Relaxed surfaces of Ti3ZnO (Cmcm)

Miller indices refer to the conventional cell with roughly a = 3.1 Å, b = 10.5 Å, c = 8.3 Å. A slab's termination, or an adsorbate's site, needn't be the most stable one. Unless it was free, the lattice is the bulk crystal's, which may come from another functional.

A (130) slab with Cl added as an adsorbate (ClO8Ti24Zn8), relaxed in r2SCAN with the first 20 atoms held:
41
Lattice="6.9745 0 0 0 8.3209 0 0 0 22.7583" pbc="T T F"
Zn 1.893 6.241 6.168
O 4.912 0.04 6.533
O 4.912 4.121 6.533
Ti 6.896 4.451 6.54
Ti 4.534 6.241 6.542
Ti 6.896 8.03 6.54
Zn 0.914 2.08 6.944
Ti 2.948 0.366 7.03
Ti 2.948 3.795 7.03
Ti 5.207 2.08 7.096
Zn 6.922 6.241 8.404
Ti 4.929 4.473 8.685
Ti 2.639 6.241 8.701
Ti 4.929 8.009 8.685
O 2.887 0.026 9.039
O 2.887 4.135 9.039
Ti 0.851 0.373 9.141
Ti 0.851 3.788 9.141
Ti 3.27 2.08 9.284
Zn 5.853 2.08 9.61
Zn 4.882 6.241 10.65
Ti 0.502 6.241 10.98
Ti 2.919 4.53 11.117
Ti 2.919 7.952 11.117
O 0.878 4.186 11.219
O 0.878 8.296 11.219
Ti 1.138 2.08 11.503
Ti 5.811 0.3 11.557
Ti 5.811 3.86 11.556
Zn 3.829 2.08 11.855
Ti 0.836 4.507 13.23
Ti 5.524 6.241 13.162
Ti 0.837 7.975 13.23
Zn 2.868 6.241 13.333
Ti 6.188 2.081 13.729
O 5.858 4.233 13.678
O 5.858 8.248 13.678
Ti 3.857 0.342 13.79
Ti 3.857 3.819 13.79
Zn 1.789 2.081 13.987
Cl 4.603 2.08 15.598

A (130) slab with Cl added as an adsorbate (ClO8Ti24Zn8), relaxed in r2SCAN with the first 20 atoms held:
41
Lattice="6.9745 0 0 0 8.3209 0 0 0 22.7583" pbc="T T F"
Zn 1.893 6.241 6.168
O 4.912 0.04 6.533
O 4.912 4.121 6.533
Ti 6.896 4.451 6.54
Ti 4.534 6.241 6.542
Ti 6.896 8.03 6.54
Zn 0.914 2.08 6.944
Ti 2.948 0.366 7.03
Ti 2.948 3.795 7.03
Ti 5.207 2.08 7.096
Zn 6.922 6.241 8.404
Ti 4.929 4.473 8.685
Ti 2.639 6.241 8.701
Ti 4.929 8.009 8.685
O 2.887 0.026 9.039
O 2.887 4.135 9.039
Ti 0.851 0.373 9.141
Ti 0.851 3.788 9.141
Ti 3.27 2.08 9.284
Zn 5.853 2.08 9.61
Zn 4.874 6.241 10.735
Ti 0.515 6.24 11.005
Ti 2.912 4.493 11.094
Ti 2.912 7.988 11.094
O 0.887 4.184 11.238
O 0.887 8.297 11.238
Ti 5.83 0.318 11.559
Ti 1.141 2.08 11.556
Ti 5.829 3.842 11.559
Zn 3.838 2.08 11.822
Zn 2.972 6.24 13.139
Ti 0.854 4.532 13.268
Ti 5.625 6.241 13.313
Ti 0.854 7.949 13.268
O 5.815 0.061 13.685
Ti 3.855 0.31 13.692
Ti 6.258 2.08 13.708
Ti 3.855 3.85 13.692
O 5.815 4.099 13.685
Zn 1.903 2.08 14.099
Cl 0.346 6.24 15.105
